Relaxed structures: Immm RbO(001) on P42/mnm TiO2(110)

3 cells of RbO(001) on 4 of TiO2(110), with [010] along [001]; the film is strained by +4.5% and −0.6% in the plane and −0.9% along its normal. The learned potential PET-MAD placed the film on the substrate, for up to three pairs of terminations. DFT then relaxed up to 6 Å on each side of the interface, with the rest of the substrate held and the rest of the film rigid, and the same atoms of each slab alone.

The strained slab of Immm RbO(001) alone (36 O and 36 Rb atoms), relaxed in r2SCAN+rVV10:
72
Lattice="5.9148 0 0 0 12.9754 0 0 0 33.6" pbc="T T F"
Rb 1.495 0 6.704
Rb 1.495 4.325 6.703
Rb 1.494 8.65 6.703
O 0.748 2.162 8.183
O 2.249 2.162 8.178
O 0.747 6.487 8.182
O 2.249 6.487 8.177
O 0.747 10.812 8.183
O 2.249 10.812 8.178
Rb 4.456 2.166 9.811
Rb 4.456 6.491 9.81
Rb 4.456 10.816 9.811
Rb 1.5 -0.001 9.927
Rb 1.5 4.325 9.927
Rb 1.5 8.649 9.926
O 3.71 0.005 11.596
O 5.207 0.004 11.594
O 3.71 4.33 11.596
O 5.207 4.33 11.594
O 3.71 8.655 11.596
O 5.207 8.655 11.594
Rb 4.458 2.169 13.261
Rb 4.458 6.494 13.261
Rb 4.458 10.819 13.261
Rb 1.503 0.005 13.379
Rb 1.503 4.33 13.379
Rb 1.503 8.655 13.379
O 0.751 2.143 15.057
O 2.259 2.2 15.061
O 0.751 6.468 15.057
O 2.259 6.525 15.061
O 0.751 10.793 15.057
O 2.259 10.85 15.061
Rb 1.501 0.006 16.742
Rb 1.501 4.331 16.742
Rb 1.501 8.656 16.742
Rb 4.46 2.168 16.859
Rb 4.46 6.493 16.859
Rb 4.46 10.818 16.859
O 5.217 0.037 18.542
O 3.708 4.306 18.538
O 5.217 4.362 18.542
O 3.708 8.631 18.538
O 5.217 8.688 18.542
O 3.708 12.956 18.538
Rb 4.458 2.169 20.223
Rb 4.458 6.494 20.223
Rb 4.458 10.819 20.223
Rb 1.503 0.005 20.34
Rb 1.503 4.33 20.34
Rb 1.503 8.655 20.34
O 0.747 2.164 21.996
O 2.253 2.17 22.005
O 0.747 6.489 21.996
O 2.253 6.495 22.005
O 0.747 10.814 21.996
O 2.253 10.82 22.005
Rb 4.455 2.158 23.71
Rb 4.455 6.483 23.71
Rb 4.455 10.808 23.71
Rb 1.495 0.002 23.761
Rb 1.495 4.327 23.761
Rb 1.495 8.652 23.761
O 5.211 -0.001 25.411
O 3.7 4.322 25.396
O 5.211 4.324 25.411
O 3.7 8.648 25.396
O 5.211 8.649 25.411
O 3.7 12.973 25.396
Rb 4.442 2.166 26.932
Rb 4.442 6.491 26.932
Rb 4.442 10.816 26.932
